Relaxed structures from a DFT study of Cu at the coincidence interface of Mo(110) with N-terminated TiN(111)

They can include metastable forms and reference structures, such as a clean host or a free molecule. Learned potentials proposed many of the starting structures, and made any amorphous part.

A periodic cell (CuMo82N52Ti39), relaxed in r2SCAN with the first 40 atoms held:
174
Lattice="7.2762 2.5725 0 -1.819 12.8626 0 -0.2757 -3.5504 21.373" pbc="T T T"
Ti 0.015 -1.74 17.378
Ti 2.944 -1.738 17.407
Ti 1.447 0.794 17.412
Ti 4.363 0.821 17.388
Ti 2.827 3.326 17.446
Ti 5.783 3.336 17.439
Ti 4.052 11.103 17.44
Ti -0.108 3.313 17.484
Ti 4.223 5.902 17.507
Ti -0.28 8.522 17.497
Ti 1.272 5.947 17.57
Ti 2.655 8.497 17.606
Ti 5.615 8.504 17.551
N -0.018 -0.075 18.58
N 2.939 -0.001 18.638
N 1.364 2.379 18.619
N 4.292 2.438 18.578
N 1.493 -2.5 18.743
N 5.896 0.07 18.739
N 2.763 4.922 18.721
N 5.657 4.893 18.734
N -0.099 4.889 18.769
N 4.308 7.502 18.804
N 2.532 10.395 18.79
N 5.403 10.395 18.83
N 1.118 7.726 18.938
Mo 1.327 3.854 20.045
Mo 0.167 -1.526 20.117
Mo 2.932 -1.48 20.129
Mo 4.039 3.883 20.07
Mo 5.771 6.43 20.092
Mo 2.882 6.502 20.074
Mo -0.609 1.146 20.228
Mo 2.06 1.147 20.243
Mo 4.737 1.131 20.185
Mo -0.511 8.806 20.2
Mo 3.935 11.397 20.162
Mo 0.17 6.25 20.304
Mo 4.79 8.903 20.287
Mo 2.164 9.014 20.381
Mo 1.472 3.443 1.008
Mo 4.184 3.445 1.038
Mo 6.005 6.033 0.974
Mo 0.536 6.056 1.01
Mo 3.259 6.055 0.969
Mo 2.372 8.62 1.022
Mo 5.085 8.637 1.017
Mo 2.347 0.886 1.085
Mo 6.908 3.442 1.052
Mo -0.373 8.592 1.102
Mo -1.284 11.186 1.12
Mo 1.449 11.165 1.127
Mo 4.182 11.161 1.113
Mo 3.273 13.774 1.152
Mo 0.517 2.179 3.28
Mo 3.236 2.181 3.296
Mo 5.975 2.179 3.305
Mo -0.354 4.746 3.257
Mo 2.368 4.744 3.269
Mo 5.072 4.749 3.275
Mo 1.481 7.312 3.28
Mo 4.203 7.317 3.263
Mo 0.534 9.887 3.333
Mo 3.282 9.881 3.31
Mo 6.017 9.879 3.3
Mo -0.391 12.464 3.319
Mo 2.345 12.457 3.323
Mo 5.085 12.455 3.335
Mo 2.346 0.882 5.516
Mo 4.21 3.442 5.524
Mo 1.456 3.47 5.489
Mo 6.901 3.466 5.523
Mo 0.556 6.031 5.5
Mo 3.287 6.027 5.509
Mo 6.013 6.032 5.506
Mo -0.361 8.589 5.517
Mo 2.367 8.594 5.509
Mo 5.102 8.598 5.503
Mo 1.434 11.158 5.524
Mo 4.172 11.159 5.525
Mo 3.228 13.719 5.494
Mo -1.335 11.179 5.553
Mo 1.391 -0.435 7.732
Cu 5.941 2.028 7.714
Mo 0.566 2.166 7.73
Mo 3.228 2.159 7.708
Mo -0.297 4.776 7.721
Mo 2.436 4.784 7.714
Mo 1.511 7.329 7.742
Mo 4.247 7.354 7.721
Mo 2.316 12.447 7.748
Mo 5.157 4.741 7.771
Mo -1.234 7.307 7.755
Mo 0.522 9.87 7.763
Mo 3.281 9.863 7.765
Mo 5.068 12.396 7.752
Mo 4.538 0.79 10.038
Mo 5.808 3.364 10.004
Mo 2.669 8.445 10.037
Mo 5.569 8.446 10.045
Mo -0.208 8.464 10.034
Mo 4.172 11.044 10.025
Mo -1.603 11.107 9.989
Mo 1.306 11.053 10.014
Mo 1.56 0.757 10.066
Mo -0.14 3.314 10.074
Mo 2.847 3.322 10.056
Mo 1.211 5.879 10.051
Mo 4.151 5.892 10.053
N 3.037 -0.051 11.283
N 0.044 -0.028 11.282
N 1.375 2.541 11.314
N 4.354 2.547 11.292
N -0.22 5.065 11.35
N 2.719 5.085 11.336
N 5.671 5.077 11.315
N 1.229 7.606 11.345
N 4.139 7.62 11.348
N -0.217 10.213 11.292
N 2.704 10.18 11.321
N 5.604 10.18 11.329
N 4.163 12.791 11.279
Ti 1.522 -0.919 12.515
Ti -0.065 1.674 12.534
Ti 2.886 1.681 12.539
Ti 5.854 1.655 12.511
Ti 2.634 11.93 12.516
Ti 1.313 4.235 12.586
Ti 4.265 4.232 12.567
Ti -0.206 6.775 12.61
Ti 2.724 6.781 12.611
Ti 5.653 6.777 12.607
Ti -1.711 9.343 12.554
Ti 1.219 9.345 12.582
Ti 4.147 9.341 12.601
N 0.063 -1.79 13.723
N 1.451 0.786 13.714
N 4.398 0.788 13.711
N 5.777 3.359 13.729
N 1.178 11.065 13.746
N -0.123 3.362 13.781
N 2.824 3.364 13.757
N 1.269 5.932 13.811
N 4.207 5.933 13.8
N -0.238 8.487 13.79
N 2.686 8.489 13.808
N 5.613 8.495 13.81
N 4.106 11.059 13.767
Ti 0.004 -0.075 14.97
Ti 2.95 -0.086 14.975
Ti 5.876 -0.088 14.99
Ti 1.377 2.481 14.979
Ti 4.333 2.496 14.98
Ti 2.762 5.052 15.03
Ti 5.707 5.054 15.001
Ti -0.289 10.202 15.014
Ti 2.651 10.198 15.044
Ti -0.176 5.052 15.066
Ti 1.236 7.63 15.093
Ti 4.163 7.634 15.091
Ti 5.59 10.205 15.068
N 1.483 -0.924 16.18
N 4.419 -0.924 16.211
N -0.068 1.632 16.207
N 2.879 1.64 16.18
N 5.821 1.647 16.172
N 4.268 4.203 16.237
N -1.742 9.359 16.246
N 1.317 4.205 16.281
N -0.21 6.771 16.337
N 2.72 6.773 16.34
N 5.659 6.771 16.305
N 4.123 9.344 16.333
N 1.201 9.351 16.297

A periodic cell (CuMo82N52Ti39), relaxed in r2SCAN with the first 40 atoms held:
174
Lattice="7.2762 2.5725 0 -1.819 12.8626 0 -0.2757 -3.5504 21.373" pbc="T T T"
Ti 0.015 -1.74 17.378
Ti 2.944 -1.738 17.407
Ti 1.447 0.794 17.412
Ti 4.363 0.821 17.388
Ti 2.827 3.326 17.446
Ti 5.783 3.336 17.439
Ti 4.052 11.103 17.44
Ti -0.108 3.313 17.484
Ti 4.223 5.902 17.507
Ti -0.28 8.522 17.497
Ti 1.272 5.947 17.57
Ti 2.655 8.497 17.606
Ti 5.615 8.504 17.551
N -0.018 -0.075 18.58
N 2.939 -0.001 18.638
N 1.364 2.379 18.619
N 4.292 2.438 18.578
N 1.493 -2.5 18.743
N 5.896 0.07 18.739
N 2.763 4.922 18.721
N 5.657 4.893 18.734
N -0.099 4.889 18.769
N 4.308 7.502 18.804
N 2.532 10.395 18.79
N 5.403 10.395 18.83
N 1.118 7.726 18.938
Mo 1.327 3.854 20.045
Mo 0.167 -1.526 20.117
Mo 2.932 -1.48 20.129
Mo 4.039 3.883 20.07
Mo 5.771 6.43 20.092
Mo 2.882 6.502 20.074
Mo -0.609 1.146 20.228
Mo 2.06 1.147 20.243
Mo 4.737 1.131 20.185
Mo -0.511 8.806 20.2
Mo 3.935 11.397 20.162
Mo 0.17 6.25 20.304
Mo 4.79 8.903 20.287
Mo 2.164 9.014 20.381
Mo 1.48 3.439 1.013
Mo 4.193 3.447 1.037
Mo 6.915 3.444 1.05
Mo 6.011 6.036 0.968
Mo 0.542 6.057 1.006
Mo 3.264 6.054 0.973
Mo 2.382 8.619 1.018
Mo 5.09 8.639 1.018
Mo 2.352 0.889 1.084
Mo -0.366 8.594 1.104
Mo -1.275 11.188 1.123
Mo 1.458 11.166 1.127
Mo 4.188 11.16 1.109
Mo 3.28 13.772 1.152
Mo 0.528 2.182 3.283
Mo 3.257 2.181 3.297
Mo 5.989 2.184 3.305
Mo -0.339 4.749 3.258
Mo 5.095 4.745 3.283
Mo 2.377 4.753 3.256
Mo 1.492 7.315 3.284
Mo 4.219 7.32 3.26
Mo 0.562 9.88 3.319
Mo 3.286 9.89 3.319
Mo 6.03 9.882 3.298
Mo -0.375 12.463 3.31
Mo 2.36 12.464 3.331
Mo 5.097 12.453 3.33
Mo -0.32 0.866 5.54
Mo 2.374 0.896 5.52
Mo 1.477 3.468 5.497
Mo 4.202 3.477 5.486
Mo 0.573 6.034 5.5
Mo 3.303 6.038 5.505
Mo 6.032 6.034 5.509
Mo -0.347 8.596 5.525
Mo 2.392 8.595 5.505
Mo 5.117 8.602 5.501
Mo -1.293 11.149 5.494
Mo 4.191 11.163 5.525
Mo 3.278 13.741 5.522
Mo 1.422 11.179 5.552
Cu 1.416 -0.528 7.703
Mo 3.277 2.139 7.702
Mo 5.958 2.151 7.709
Mo -0.273 4.798 7.709
Mo 2.457 4.786 7.719
Mo 5.175 4.779 7.733
Mo 1.534 7.331 7.739
Mo 4.27 7.349 7.729
Mo 2.328 12.423 7.746
Mo 0.611 2.17 7.774
Mo -1.218 7.312 7.759
Mo 0.57 9.838 7.763
Mo 3.305 9.883 7.762
Mo 5.086 12.46 7.76
Mo 1.506 0.785 10.007
Mo 4.515 0.779 10.046
Mo 1.203 5.882 10.049
Mo 5.561 8.444 10.039
Mo -0.224 8.468 10.029
Mo 2.673 8.458 10.037
Mo 4.189 11.043 10.019
Mo -1.647 11.079 10.031
Mo 1.28 11.093 10.003
Mo -0.18 3.324 10.056
Mo 2.818 3.317 10.062
Mo 5.824 3.325 10.074
Mo 4.142 5.887 10.06
N 0.046 -0.033 11.294
N 3 -0.036 11.278
N 1.348 2.513 11.3
N 4.328 2.544 11.3
N -0.227 5.065 11.346
N 2.707 5.08 11.341
N 5.656 5.104 11.329
N 1.224 7.613 11.337
N 4.133 7.62 11.348
N -0.211 10.206 11.297
N 2.683 10.203 11.302
N 5.601 10.177 11.329
N 4.14 12.794 11.295
Ti 1.512 -0.924 12.515
Ti 2.877 1.675 12.518
Ti 5.83 1.667 12.522
Ti -1.721 9.351 12.541
Ti 2.631 11.929 12.531
Ti -0.074 1.674 12.554
Ti 1.307 4.22 12.586
Ti 4.248 4.245 12.573
Ti -0.209 6.773 12.61
Ti 2.713 6.786 12.61
Ti 5.643 6.788 12.605
Ti 1.213 9.345 12.58
Ti 4.138 9.349 12.594
N 0.054 -1.79 13.725
N 1.444 0.786 13.718
N 4.387 0.788 13.713
N 5.766 3.361 13.733
N 1.17 11.068 13.743
N -0.131 3.366 13.782
N 2.815 3.361 13.758
N 1.262 5.931 13.806
N 4.198 5.936 13.803
N -0.246 8.488 13.787
N 2.68 8.49 13.806
N 5.606 8.5 13.811
N 4.102 11.06 13.768
Ti -0.003 -0.075 14.975
Ti 2.941 -0.083 14.977
Ti 5.874 -0.091 14.993
Ti 1.37 2.483 14.983
Ti 4.325 2.496 14.978
Ti 2.753 5.054 15.03
Ti 5.702 5.055 15.003
Ti -0.289 10.202 15.013
Ti 2.643 10.2 15.04
Ti -0.18 5.055 15.067
Ti 1.235 7.632 15.099
Ti 4.158 7.636 15.087
Ti 5.583 10.204 15.068
N 1.48 -0.924 16.181
N 4.416 -0.924 16.211
N -0.071 1.633 16.208
N 2.875 1.64 16.18
N 5.817 1.646 16.173
N 4.263 4.204 16.238
N -1.743 9.359 16.246
N 1.314 4.207 16.282
N -0.214 6.773 16.336
N 2.719 6.773 16.34
N 5.656 6.772 16.305
N 4.12 9.345 16.332
N 1.199 9.35 16.298

A periodic cell (CuMo82N52Ti39), relaxed in r2SCAN with the first 40 atoms held:
174
Lattice="7.2762 2.5725 0 -1.819 12.8626 0 -0.2757 -3.5504 21.373" pbc="T T T"
Ti 0.015 -1.74 17.378
Ti 2.944 -1.738 17.407
Ti 1.447 0.794 17.412
Ti 4.363 0.821 17.388
Ti 2.827 3.326 17.446
Ti 5.783 3.336 17.439
Ti 4.052 11.103 17.44
Ti -0.108 3.313 17.484
Ti 4.223 5.902 17.507
Ti -0.28 8.522 17.497
Ti 1.272 5.947 17.57
Ti 2.655 8.497 17.606
Ti 5.615 8.504 17.551
N -0.018 -0.075 18.58
N 2.939 -0.001 18.638
N 1.364 2.379 18.619
N 4.292 2.438 18.578
N 1.493 -2.5 18.743
N 5.896 0.07 18.739
N 2.763 4.922 18.721
N 5.657 4.893 18.734
N -0.099 4.889 18.769
N 4.308 7.502 18.804
N 2.532 10.395 18.79
N 5.403 10.395 18.83
N 1.118 7.726 18.938
Mo 1.327 3.854 20.045
Mo 0.167 -1.526 20.117
Mo 2.932 -1.48 20.129
Mo 4.039 3.883 20.07
Mo 5.771 6.43 20.092
Mo 2.882 6.502 20.074
Mo -0.609 1.146 20.228
Mo 2.06 1.147 20.243
Mo 4.737 1.131 20.185
Mo -0.511 8.806 20.2
Mo 3.935 11.397 20.162
Mo 0.17 6.25 20.304
Mo 4.79 8.903 20.287
Mo 2.164 9.014 20.381
Mo 1.459 3.442 1.008
Mo 4.173 3.445 1.038
Mo 5.992 6.038 0.967
Mo 0.527 6.058 1.005
Mo 3.245 6.054 0.975
Mo 2.362 8.619 1.021
Mo 5.072 8.637 1.02
Mo 2.333 0.89 1.084
Mo 6.898 3.44 1.054
Mo -0.39 8.595 1.106
Mo -1.298 11.185 1.118
Mo 1.438 11.169 1.133
Mo 4.169 11.159 1.111
Mo 3.259 13.773 1.149
Mo 0.486 2.18 3.276
Mo 3.212 2.178 3.294
Mo 5.947 2.181 3.313
Mo -0.372 4.738 3.267
Mo 2.336 4.747 3.261
Mo 5.048 4.746 3.269
Mo 1.455 7.311 3.284
Mo 4.178 7.314 3.261
Mo 0.521 9.878 3.325
Mo 3.259 9.88 3.312
Mo 5.996 9.876 3.294
Mo -0.414 12.458 3.31
Mo 2.322 12.458 3.328
Mo 5.05 12.463 3.35
Mo 2.282 0.861 5.49
Mo 1.451 3.437 5.525
Mo 4.137 3.47 5.513
Mo 6.86 3.455 5.506
Mo 0.524 6.021 5.504
Mo 3.253 6.028 5.509
Mo 5.974 6.035 5.491
Mo -0.4 8.591 5.523
Mo 2.339 8.591 5.511
Mo 5.07 8.599 5.501
Mo -1.333 11.159 5.523
Mo 1.401 11.156 5.526
Mo 4.145 11.157 5.52
Mo 4.991 0.892 5.554
Mo 1.352 -0.417 7.735
Cu 3.169 2.036 7.717
Mo 5.897 2.144 7.719
Mo 0.466 2.176 7.722
Mo 5.081 4.744 7.737
Mo -0.337 4.78 7.706
Mo 1.471 7.339 7.734
Mo 4.205 7.333 7.73
Mo 2.276 12.39 7.74
Mo 2.385 4.745 7.758
Mo -1.27 7.309 7.756
Mo 0.487 9.852 7.769
Mo 3.254 9.862 7.764
Mo 5.002 12.434 7.76
Mo 1.618 0.781 10.046
Mo 4.604 0.827 9.985
Mo 2.856 3.366 10.01
Mo 2.676 8.443 10.044
Mo 5.574 8.44 10.044
Mo -0.215 8.451 10.035
Mo 4.187 11.041 10.031
Mo -1.583 11.056 10.011
Mo 1.289 11.053 10.021
Mo -0.101 3.32 10.055
Mo 5.898 3.31 10.075
Mo 1.226 5.881 10.05
Mo 4.204 5.876 10.078
N 3.075 -0.056 11.27
N 0.114 -0.043 11.28
N 1.406 2.546 11.299
N 4.375 2.549 11.287
N -0.206 5.07 11.342
N 2.738 5.07 11.329
N 5.716 5.103 11.326
N 1.235 7.607 11.347
N -0.19 10.191 11.315
N 2.707 10.182 11.32
N 5.609 10.17 11.337
N 4.158 12.794 11.282
N 4.145 7.621 11.355
Ti 1.536 -0.92 12.51
Ti 2.92 1.671 12.517
Ti 5.868 1.663 12.508
Ti 2.652 11.924 12.527
Ti -0.046 1.682 12.556
Ti 1.336 4.222 12.577
Ti 4.278 4.24 12.552
Ti -0.192 6.77 12.612
Ti 2.734 6.776 12.617
Ti 5.664 6.792 12.602
Ti -1.697 9.34 12.56
Ti 1.234 9.338 12.592
Ti 4.154 9.343 12.601
N 0.075 -1.793 13.726
N 1.472 0.787 13.711
N 4.413 0.788 13.711
N 5.792 3.36 13.725
N 1.187 11.064 13.748
N -0.109 3.367 13.78
N 2.842 3.361 13.75
N 1.28 5.928 13.809
N 4.22 5.93 13.799
N -0.228 8.485 13.794
N 2.696 8.484 13.81
N 5.623 8.496 13.816
N 4.119 11.059 13.771
Ti 0.018 -0.076 14.97
Ti 2.956 -0.083 14.975
Ti 5.882 -0.089 14.993
Ti 1.391 2.48 14.979
Ti 4.346 2.497 14.974
Ti 2.771 5.051 15.028
Ti 5.72 5.052 14.999
Ti -0.279 10.201 15.019
Ti 2.659 10.199 15.043
Ti -0.164 5.051 15.068
Ti 1.244 7.629 15.099
Ti 4.171 7.631 15.089
Ti 5.594 10.204 15.067
N 1.489 -0.923 16.181
N 4.422 -0.924 16.213
N -0.061 1.632 16.206
N 2.887 1.641 16.178
N 5.828 1.647 16.171
N 4.273 4.203 16.235
N -1.738 9.359 16.247
N 1.323 4.205 16.28
N -0.208 6.771 16.338
N 2.725 6.772 16.34
N 5.664 6.769 16.305
N 1.207 9.349 16.3
N 4.127 9.343 16.335

A periodic cell (CuMo82N52Ti39), relaxed in r2SCAN with the first 40 atoms held:
174
Lattice="7.2762 2.5725 0 -1.819 12.8626 0 -0.2757 -3.5504 21.373" pbc="T T T"
Ti 0.015 -1.74 17.378
Ti 2.944 -1.738 17.407
Ti 1.447 0.794 17.412
Ti 4.363 0.821 17.388
Ti 2.827 3.326 17.446
Ti 5.783 3.336 17.439
Ti 4.052 11.103 17.44
Ti -0.108 3.313 17.484
Ti 4.223 5.902 17.507
Ti -0.28 8.522 17.497
Ti 1.272 5.947 17.57
Ti 2.655 8.497 17.606
Ti 5.615 8.504 17.551
N -0.018 -0.075 18.58
N 2.939 -0.001 18.638
N 1.364 2.379 18.619
N 4.292 2.438 18.578
N 1.493 -2.5 18.743
N 5.896 0.07 18.739
N 2.763 4.922 18.721
N 5.657 4.893 18.734
N -0.099 4.889 18.769
N 4.308 7.502 18.804
N 2.532 10.395 18.79
N 5.403 10.395 18.83
N 1.118 7.726 18.938
Mo 1.327 3.854 20.045
Mo 0.167 -1.526 20.117
Mo 2.932 -1.48 20.129
Mo 4.039 3.883 20.07
Mo 5.771 6.43 20.092
Mo 2.882 6.502 20.074
Mo -0.609 1.146 20.228
Mo 2.06 1.147 20.243
Mo 4.737 1.131 20.185
Mo -0.511 8.806 20.2
Mo 3.935 11.397 20.162
Mo 0.17 6.25 20.304
Mo 4.79 8.903 20.287
Mo 2.164 9.014 20.381
Mo 1.477 3.441 1.007
Mo 4.191 3.444 1.041
Mo 6.914 3.444 1.048
Mo 6.009 6.035 0.973
Mo 0.538 6.059 1.007
Mo 3.261 6.055 0.968
Mo 2.379 8.622 1.021
Mo 5.089 8.638 1.014
Mo 2.35 0.889 1.081
Mo -0.368 8.593 1.101
Mo -1.279 11.186 1.124
Mo 1.456 11.17 1.131
Mo 4.187 11.161 1.109
Mo 3.277 13.772 1.152
Mo 0.533 2.175 3.292
Mo 3.245 2.181 3.296
Mo 5.989 2.182 3.303
Mo -0.343 4.751 3.253
Mo 2.37 4.753 3.256
Mo 5.084 4.752 3.269
Mo 1.488 7.318 3.282
Mo 4.211 7.322 3.261
Mo 0.555 9.877 3.316
Mo 3.295 9.884 3.306
Mo 6.019 9.889 3.306
Mo -0.38 12.464 3.316
Mo 2.355 12.46 3.325
Mo 5.1 12.458 3.337
Mo 1.467 3.468 5.494
Mo 4.189 3.467 5.489
Mo 6.913 3.464 5.508
Mo 0.566 6.034 5.497
Mo 3.294 6.039 5.502
Mo 6.019 6.038 5.498
Mo -0.351 8.597 5.524
Mo 2.384 8.601 5.513
Mo 5.117 8.602 5.498
Mo 1.435 11.15 5.506
Mo -1.28 11.163 5.526
Mo 3.276 13.744 5.502
Mo 2.387 0.86 5.551
Mo 4.159 11.177 5.551
Mo 1.367 -0.431 7.74
Mo 5.913 2.087 7.703
Mo 0.568 2.185 7.731
Mo 3.24 2.157 7.731
Mo -0.28 4.793 7.71
Mo 2.445 4.797 7.718
Mo 5.161 4.782 7.733
Mo 1.526 7.341 7.742
Mo 4.267 7.351 7.721
Cu 2.322 12.385 7.696
Mo -1.211 7.327 7.758
Mo 0.571 9.906 7.767
Mo 3.328 9.856 7.771
Mo 5.069 12.415 7.764
Mo 4.519 0.771 10.015
Mo 5.848 3.319 10.049
Mo 1.212 5.875 10.047
Mo 5.573 8.442 10.041
Mo -0.206 8.455 10.029
Mo 2.663 8.455 10.033
Mo -1.61 11.067 10.02
Mo 1.262 11.068 10.028
Mo 4.173 11.059 10.026
Mo 1.56 0.773 10.081
Mo -0.181 3.313 10.058
Mo 2.822 3.294 10.065
Mo 4.146 5.889 10.059
N 3.029 -0.051 11.29
N 0.046 -0.045 11.29
N 4.354 2.516 11.28
N 1.342 2.551 11.316
N -0.22 5.063 11.348
N 2.712 5.079 11.341
N 5.658 5.09 11.327
N 1.228 7.606 11.34
N 4.135 7.624 11.344
N -0.204 10.198 11.318
N 2.697 10.187 11.314
N 5.595 10.187 11.32
N 4.149 12.805 11.281
Ti 1.513 -0.915 12.517
Ti 2.881 1.68 12.53
Ti 5.83 1.657 12.506
Ti 2.635 11.924 12.523
Ti -0.073 1.68 12.553
Ti 1.305 4.236 12.587
Ti 4.255 4.229 12.567
Ti -0.209 6.778 12.609
Ti 2.72 6.782 12.61
Ti 5.645 6.788 12.602
Ti -1.714 9.349 12.564
Ti 1.22 9.349 12.573
Ti 4.144 9.342 12.598
N 0.061 -1.789 13.725
N 1.447 0.786 13.717
N 4.391 0.786 13.715
N 5.771 3.358 13.734
N 1.174 11.065 13.748
N -0.129 3.365 13.784
N 2.819 3.361 13.756
N 1.265 5.934 13.81
N 4.202 5.932 13.798
N -0.24 8.489 13.79
N 2.683 8.488 13.807
N 5.611 8.497 13.812
N 4.104 11.061 13.767
Ti 0.001 -0.078 14.975
Ti 2.946 -0.084 14.98
Ti 5.875 -0.089 14.995
Ti 1.374 2.481 14.982
Ti 4.331 2.497 14.982
Ti 2.758 5.052 15.029
Ti 5.703 5.055 15.002
Ti -0.285 10.197 15.022
Ti 2.653 10.198 15.043
Ti -0.179 5.053 15.065
Ti 1.235 7.628 15.096
Ti 4.162 7.636 15.091
Ti 5.584 10.205 15.066
N 1.482 -0.924 16.181
N 4.416 -0.924 16.212
N -0.07 1.632 16.208
N 2.877 1.64 16.18
N 5.818 1.646 16.174
N 4.265 4.204 16.238
N -1.742 9.358 16.247
N 1.315 4.207 16.281
N -0.213 6.772 16.337
N 2.72 6.773 16.34
N 5.658 6.77 16.305
N 1.203 9.35 16.299
N 4.122 9.343 16.335

A periodic cell (CuMo82N52Ti39), relaxed in r2SCAN with the first 40 atoms held:
174
Lattice="7.2762 2.5725 0 -1.819 12.8626 0 -0.2757 -3.5504 21.373" pbc="T T T"
Ti 0.015 -1.74 17.378
Ti 2.944 -1.738 17.407
Ti 1.447 0.794 17.412
Ti 4.363 0.821 17.388
Ti 2.827 3.326 17.446
Ti 5.783 3.336 17.439
Ti 4.052 11.103 17.44
Ti -0.108 3.313 17.484
Ti 4.223 5.902 17.507
Ti -0.28 8.522 17.497
Ti 1.272 5.947 17.57
Ti 2.655 8.497 17.606
Ti 5.615 8.504 17.551
N -0.018 -0.075 18.58
N 2.939 -0.001 18.638
N 1.364 2.379 18.619
N 4.292 2.438 18.578
N 1.493 -2.5 18.743
N 5.896 0.07 18.739
N 2.763 4.922 18.721
N 5.657 4.893 18.734
N -0.099 4.889 18.769
N 4.308 7.502 18.804
N 2.532 10.395 18.79
N 5.403 10.395 18.83
N 1.118 7.726 18.938
Mo 1.327 3.854 20.045
Mo 0.167 -1.526 20.117
Mo 2.932 -1.48 20.129
Mo 4.039 3.883 20.07
Mo 5.771 6.43 20.092
Mo 2.882 6.502 20.074
Mo -0.609 1.146 20.228
Mo 2.06 1.147 20.243
Mo 4.737 1.131 20.185
Mo -0.511 8.806 20.2
Mo 3.935 11.397 20.162
Mo 0.17 6.25 20.304
Mo 4.79 8.903 20.287
Mo 2.164 9.014 20.381
Mo 1.448 3.438 1.008
Mo 4.162 3.443 1.042
Mo 5.981 6.037 0.969
Mo 0.512 6.058 1.011
Mo 3.235 6.056 0.969
Mo 2.352 8.619 1.023
Mo 5.062 8.638 1.015
Mo 2.322 0.887 1.08
Mo 6.885 3.444 1.053
Mo -0.398 8.593 1.106
Mo -1.31 11.188 1.124
Mo 1.426 11.166 1.129
Mo 4.155 11.163 1.115
Mo 3.244 13.772 1.149
Mo 0.466 2.176 3.275
Mo 3.188 2.18 3.303
Mo 5.927 2.174 3.305
Mo -0.402 4.74 3.258
Mo 2.313 4.746 3.254
Mo 5.021 4.748 3.268
Mo 1.432 7.307 3.282
Mo 4.162 7.306 3.271
Mo 0.5 9.876 3.327
Mo 3.24 9.877 3.308
Mo 5.972 9.875 3.299
Mo -0.434 12.458 3.314
Mo 2.289 12.466 3.342
Mo 5.038 12.454 3.341
Mo 2.229 0.893 5.549
Mo 6.803 3.436 5.487
Mo 1.38 3.463 5.512
Mo 4.1 3.458 5.493
Mo 0.494 6.02 5.503
Mo 3.216 6.025 5.496
Mo 5.97 6.001 5.527
Mo -0.426 8.587 5.524
Mo 2.31 8.591 5.51
Mo 5.04 8.588 5.504
Mo -1.365 11.153 5.522
Mo 1.378 11.153 5.522
Mo 4.109 11.158 5.526
Mo 3.179 13.731 5.524
Mo 1.312 -0.476 7.721
Cu 0.408 2.057 7.72
Mo 3.14 2.147 7.714
Mo 5.854 2.158 7.724
Mo -0.386 4.747 7.739
Mo 2.315 4.741 7.738
Mo 4.979 4.762 7.736
Mo -1.308 7.317 7.748
Mo 1.435 7.317 7.738
Mo 4.168 7.335 7.715
Mo 0.462 9.848 7.77
Mo 3.221 9.863 7.764
Mo 2.212 12.424 7.754
Mo 4.969 12.414 7.769
Mo 1.682 0.818 9.991
Mo 4.599 0.765 10.025
Mo -0.098 3.359 10.015
Mo -0.211 8.443 10.04
Mo 2.675 8.436 10.039
Mo 5.585 8.437 10.047
Mo 1.305 11.048 10.027
Mo 4.182 11.028 10.032
Mo -1.598 11.055 10.014
Mo 2.949 3.293 10.082
Mo 5.949 3.34 10.057
Mo 1.276 5.863 10.075
Mo 4.232 5.886 10.066
N 3.06 -0.06 11.281
N 0.145 -0.046 11.266
N 1.422 2.55 11.293
N 4.449 2.536 11.287
N -0.19 5.057 11.339
N 2.777 5.088 11.341
N 5.74 5.108 11.312
N 4.153 7.626 11.349
N -0.188 10.19 11.311
N 2.71 10.169 11.328
N 5.613 10.168 11.34
N 4.189 12.774 11.302
N 1.238 7.607 11.355
Ti 1.55 -0.922 12.512
Ti -0.013 1.672 12.53
Ti 2.928 1.679 12.513
Ti 5.883 1.658 12.514
Ti 2.668 11.918 12.534
Ti 1.345 4.231 12.57
Ti 4.296 4.248 12.572
Ti -0.187 6.766 12.622
Ti 2.741 6.785 12.611
Ti 5.683 6.781 12.591
Ti -1.684 9.333 12.57
Ti 1.239 9.338 12.592
Ti 4.164 9.337 12.605
N 0.086 -1.794 13.728
N 1.484 0.788 13.711
N 4.421 0.785 13.713
N 2.854 3.362 13.746
N 5.812 3.362 13.723
N -0.094 3.363 13.774
N 1.291 5.925 13.809
N 4.232 5.935 13.799
N -0.22 8.48 13.797
N 2.703 8.485 13.816
N 5.632 8.49 13.815
N 1.199 11.062 13.751
N 4.126 11.055 13.776
Ti 0.023 -0.075 14.97
Ti 2.962 -0.085 14.977
Ti 5.89 -0.089 14.997
Ti 1.403 2.481 14.976
Ti 4.359 2.497 14.976
Ti 2.783 5.049 15.027
Ti 5.733 5.049 15
Ti -0.274 10.201 15.018
Ti 2.663 10.196 15.047
Ti -0.157 5.05 15.067
Ti 1.25 7.625 15.097
Ti 4.181 7.628 15.09
Ti 5.598 10.203 15.07
N 1.493 -0.923 16.183
N 4.426 -0.924 16.213
N -0.053 1.633 16.204
N 2.893 1.641 16.177
N 5.833 1.647 16.172
N 4.279 4.203 16.235
N -1.734 9.357 16.25
N 1.327 4.204 16.279
N -0.205 6.77 16.339
N 2.728 6.771 16.34
N 5.669 6.768 16.305
N 1.209 9.348 16.301
N 4.129 9.342 16.336
